Relaxed structures: P-3m1 Ge2Sb2Te5(0001) on P42/nmc HfO2(001)

5 cells of Ge2Sb2Te5(0001) on 6 of HfO2(001), with [1-100] along [100]; the film is strained by +0.8% and −3.0% in the plane and +1.3% along its normal. The learned potential PET-MAD placed the film on the substrate, for up to three pairs of terminations. DFT then relaxed up to 6 Å on each side of the interface, with the rest of the substrate held and the rest of the film rigid, and the same atoms of each slab alone.

The interface (20 Ge, 42 Hf, 84 O, 20 Sb and 50 Te atoms), relaxed in r2SCAN+rVV10:
216
Lattice="-7.1284 0 0 -3.5642 -10.6927 0 0 0 67.2" pbc="T T F"
O -8.937 -10.685 7.477
O -5.373 -10.685 7.477
O -8.937 -7.121 7.477
O -5.373 -7.121 7.477
O -5.373 -3.557 7.477
O -1.809 -3.557 7.477
Hf -8.933 -8.903 8.421
Hf -5.369 -8.903 8.421
Hf -5.369 -5.339 8.421
Hf -1.805 -5.339 8.421
Hf -5.369 -1.775 8.421
Hf -1.805 -1.775 8.421
O -7.15 -8.902 9.355
O -3.586 -8.902 9.355
O -7.15 -5.337 9.355
O -3.586 -5.337 9.355
O -7.15 -1.773 9.355
O -3.586 -1.773 9.355
O -8.932 -10.686 10.086
O -5.367 -10.686 10.086
O -8.932 -7.122 10.086
O -5.367 -7.122 10.086
O -5.367 -3.558 10.086
O -1.803 -3.558 10.086
Hf -7.152 -7.128 11.059
Hf -3.588 -7.128 11.059
Hf -7.152 -3.563 11.059
Hf -3.588 -3.563 11.059
Hf -3.588 0.001 11.059
Hf -0.024 0.001 11.059
O -7.133 -8.91 12.058
O -3.569 -8.91 12.058
O -7.133 -5.346 12.058
O -3.569 -5.346 12.058
O -7.133 -1.781 12.058
O -3.569 -1.781 12.058
O -8.909 -7.128 12.656
O -5.345 -7.128 12.656
O -5.345 -3.564 12.656
O -1.78 -3.564 12.656
O -5.345 0 12.656
O -1.78 0 12.656
Hf -8.911 -8.911 13.669
Hf -5.346 -8.911 13.669
Hf -5.346 -5.346 13.669
Hf -1.782 -5.346 13.669
Hf -5.346 -1.782 13.669
Hf -1.782 -1.782 13.669
O -7.128 -8.911 14.707
O -3.564 -8.911 14.707
O -7.128 -5.346 14.707
O -3.564 -5.346 14.707
O -7.128 -1.782 14.707
O -3.564 -1.782 14.707
O -8.911 -7.128 15.207
O -5.346 -7.128 15.207
O -5.346 -3.564 15.207
O -1.782 -3.564 15.207
O -5.346 0 15.207
O -1.782 0 15.207
Hf -7.128 -7.128 16.245
Hf -3.564 -7.128 16.245
Hf -7.128 -3.564 16.245
Hf -3.564 -3.564 16.245
Hf -3.564 0 16.245
Hf 0 0 16.245
O -7.128 -8.911 17.284
O -3.564 -8.911 17.284
O -7.128 -5.346 17.284
O -3.564 -5.346 17.284
O -7.128 -1.782 17.284
O -3.564 -1.782 17.284
O -8.911 -7.128 17.783
O -5.346 -7.128 17.783
O -5.346 -3.564 17.783
O -1.782 -3.564 17.783
O -5.346 0 17.783
O -1.782 0 17.783
Hf -8.911 -8.911 18.821
Hf -5.346 -8.911 18.821
Hf -5.346 -5.346 18.821
Hf -1.782 -5.346 18.821
Hf -5.346 -1.782 18.821
Hf -1.782 -1.782 18.821
O -7.124 -8.893 19.835
O -3.56 -8.913 19.834
O -7.13 -5.343 19.833
O -3.565 -5.314 19.828
O -7.129 -1.768 19.832
O -3.566 -1.799 19.829
O -8.939 -7.111 20.419
O -5.36 -7.111 20.411
O -1.775 -3.555 20.441
O -5.359 0.001 20.41
O -1.811 -0.003 20.419
O -5.364 -3.556 20.459
Hf -7.137 -10.684 21.426
Hf -3.564 -10.684 21.405
Hf -7.128 -7.128 21.406
Hf -3.573 -7.129 21.426
Hf -7.113 -3.561 21.447
Hf -3.538 -3.559 21.411
O -7.512 -8.898 22.345
O -3.954 -8.914 22.343
O -7.326 -5.356 22.382
O -3.766 -5.339 22.368
O -7.322 -1.764 22.379
O -3.771 -1.78 22.37
O -9.242 -10.672 23.16
O -5.709 -10.678 23.169
O -9.273 -7.137 23.168
O -5.677 -7.137 23.161
O -2.172 -3.559 23.224
O -5.783 -3.561 23.284
Hf -8.889 -8.899 24.074
Hf -5.325 -8.914 24.072
Hf -5.962 -5.38 24.131
Hf -2.388 -5.362 24.108
Hf -2.39 -1.758 24.111
Hf -5.961 -1.739 24.127
O -7.147 -8.876 24.997
O -3.584 -8.936 24.996
O -7.717 -5.415 25.037
O -4.128 -5.402 25.023
O -4.13 -1.717 25.025
O -0.587 -1.703 25.035
Te -2.224 -3.546 27.73
Te -5.753 -9.982 27.769
Te -9.318 -7.803 27.767
Te -5.784 -5.702 27.806
Te -5.784 -1.386 27.806
Sb -3.394 -9.965 29.501
Sb -6.958 -7.832 29.499
Sb -3.376 -5.685 29.474
Sb -6.961 -3.552 29.507
Sb -3.376 -1.419 29.474
Te -8.062 -9.972 31.545
Te -4.498 -7.809 31.545
Te -8.065 -5.689 31.529
Te -4.515 -3.544 31.52
Te -0.937 -1.399 31.53
Ge -5.649 -9.97 33.219
Ge -9.213 -7.831 33.219
Ge -5.649 -5.692 33.219
Ge -2.085 -3.554 33.219
Ge -5.649 -1.415 33.219
Te -10.398 -9.963 34.957
Te -6.833 -7.825 34.957
Te -3.269 -5.686 34.957
Te -6.833 -3.548 34.957
Te -3.269 -1.409 34.957
Ge -8.019 -9.971 36.697
Ge -4.455 -7.833 36.697
Ge -8.019 -5.694 36.697
Ge -4.455 -3.556 36.697
Ge -0.89 -1.417 36.697
Te -5.628 -9.965 38.374
Te -9.193 -7.826 38.374
Te -5.628 -5.688 38.374
Te -2.064 -3.549 38.374
Te -5.628 -1.411 38.374
Sb -10.373 -9.971 40.424
Sb -6.808 -7.833 40.424
Sb -3.244 -5.694 40.424
Sb -6.808 -3.556 40.424
Sb -3.244 -1.417 40.424
Te -7.973 -9.966 42.147
Te -4.409 -7.828 42.147
Te -7.973 -5.689 42.147
Te -4.409 -3.551 42.147
Te -0.844 -1.412 42.147
Te -5.69 -9.964 45.31
Te -9.255 -7.826 45.31
Te -5.69 -5.687 45.31
Te -2.126 -3.549 45.31
Te -5.69 -1.41 45.31
Sb -10.421 -9.964 47.035
Sb -6.856 -7.825 47.035
Sb -3.292 -5.687 47.035
Sb -6.856 -3.548 47.035
Sb -3.292 -1.41 47.035
Te -8.041 -9.964 49.092
Te -4.476 -7.825 49.092
Te -8.041 -5.687 49.092
Te -4.476 -3.548 49.092
Te -0.912 -1.41 49.092
Ge -5.649 -9.97 50.772
Ge -9.213 -7.831 50.772
Ge -5.649 -5.692 50.772
Ge -2.085 -3.554 50.772
Ge -5.649 -1.415 50.772
Te -10.398 -9.963 52.509
Te -6.833 -7.825 52.509
Te -3.269 -5.686 52.509
Te -6.833 -3.548 52.509
Te -3.269 -1.409 52.509
Ge -8.019 -9.971 54.249
Ge -4.455 -7.833 54.249
Ge -8.019 -5.694 54.249
Ge -4.455 -3.556 54.249
Ge -0.89 -1.417 54.249
Te -5.599 -9.962 55.923
Te -9.163 -7.824 55.923
Te -5.599 -5.685 55.923
Te -2.035 -3.546 55.923
Te -5.599 -1.408 55.923
Sb -10.313 -9.967 57.96
Sb -6.749 -7.829 57.96
Sb -3.185 -5.69 57.96
Sb -6.749 -3.552 57.96
Sb -3.185 -1.413 57.96
Te -7.902 -9.961 59.683
Te -4.338 -7.823 59.683
Te -7.902 -5.684 59.683
Te -4.338 -3.546 59.683
Te -0.773 -1.407 59.683

The strained slab of P-3m1 Ge2Sb2Te5(0001) alone (20 Ge, 20 Sb and 50 Te atoms), relaxed in r2SCAN+rVV10:
90
Lattice="-7.1284 0 0 -3.5642 -10.6927 0 0 0 46.08" pbc="T T F"
Te -5.771 -9.963 7.09
Te -9.335 -7.825 7.089
Te -5.77 -5.686 7.088
Te -2.208 -3.548 7.09
Te -5.771 -1.409 7.089
Sb -3.357 -9.962 8.814
Sb -6.921 -7.823 8.813
Sb -3.356 -5.686 8.814
Sb -6.921 -3.547 8.814
Sb -3.357 -1.408 8.814
Te -8.078 -9.959 10.854
Te -4.515 -7.822 10.854
Te -8.078 -5.684 10.854
Te -4.513 -3.544 10.855
Te -0.95 -1.407 10.853
Ge -5.654 -9.968 12.528
Ge -9.218 -7.829 12.528
Ge -5.654 -5.691 12.528
Ge -2.09 -3.552 12.528
Ge -5.654 -1.414 12.528
Te -10.402 -9.962 14.266
Te -6.838 -7.823 14.266
Te -3.274 -5.685 14.266
Te -6.838 -3.546 14.266
Te -3.274 -1.408 14.266
Ge -8.024 -9.97 16.006
Ge -4.46 -7.831 16.006
Ge -8.024 -5.693 16.006
Ge -4.46 -3.554 16.006
Ge -0.895 -1.415 16.006
Te -5.633 -9.963 17.683
Te -9.197 -7.825 17.683
Te -5.633 -5.686 17.683
Te -2.069 -3.548 17.683
Te -5.633 -1.409 17.683
Sb -10.377 -9.97 19.733
Sb -6.813 -7.831 19.733
Sb -3.249 -5.693 19.733
Sb -6.813 -3.554 19.733
Sb -3.249 -1.416 19.733
Te -7.978 -9.965 21.456
Te -4.413 -7.826 21.456
Te -7.978 -5.688 21.456
Te -4.413 -3.549 21.456
Te -0.849 -1.411 21.456
Te -5.695 -9.963 24.619
Te -9.259 -7.824 24.619
Te -5.695 -5.686 24.619
Te -2.131 -3.547 24.619
Te -5.695 -1.408 24.619
Sb -10.425 -9.962 26.343
Sb -6.861 -7.824 26.343
Sb -3.297 -5.685 26.343
Sb -6.861 -3.547 26.343
Sb -3.297 -1.408 26.343
Te -8.045 -9.962 28.401
Te -4.481 -7.824 28.401
Te -8.045 -5.685 28.401
Te -4.481 -3.547 28.401
Te -0.917 -1.408 28.401
Ge -5.654 -9.968 30.08
Ge -9.218 -7.829 30.08
Ge -5.654 -5.691 30.08
Ge -2.09 -3.552 30.08
Ge -5.654 -1.414 30.08
Te -10.402 -9.962 31.818
Te -6.838 -7.823 31.818
Te -3.274 -5.685 31.818
Te -6.838 -3.546 31.818
Te -3.274 -1.408 31.818
Ge -8.024 -9.97 33.558
Ge -4.46 -7.831 33.558
Ge -8.024 -5.693 33.558
Ge -4.46 -3.554 33.558
Ge -0.895 -1.415 33.558
Te -5.604 -9.96 35.232
Te -9.168 -7.822 35.232
Te -5.604 -5.683 35.232
Te -2.04 -3.545 35.232
Te -5.604 -1.406 35.232
Sb -10.318 -9.966 37.269
Sb -6.754 -7.827 37.269
Sb -3.19 -5.689 37.269
Sb -6.754 -3.55 37.269
Sb -3.189 -1.412 37.269
Te -7.907 -9.96 38.992
Te -4.342 -7.821 38.992
Te -7.907 -5.683 38.992
Te -4.342 -3.544 38.992
Te -0.778 -1.406 38.992
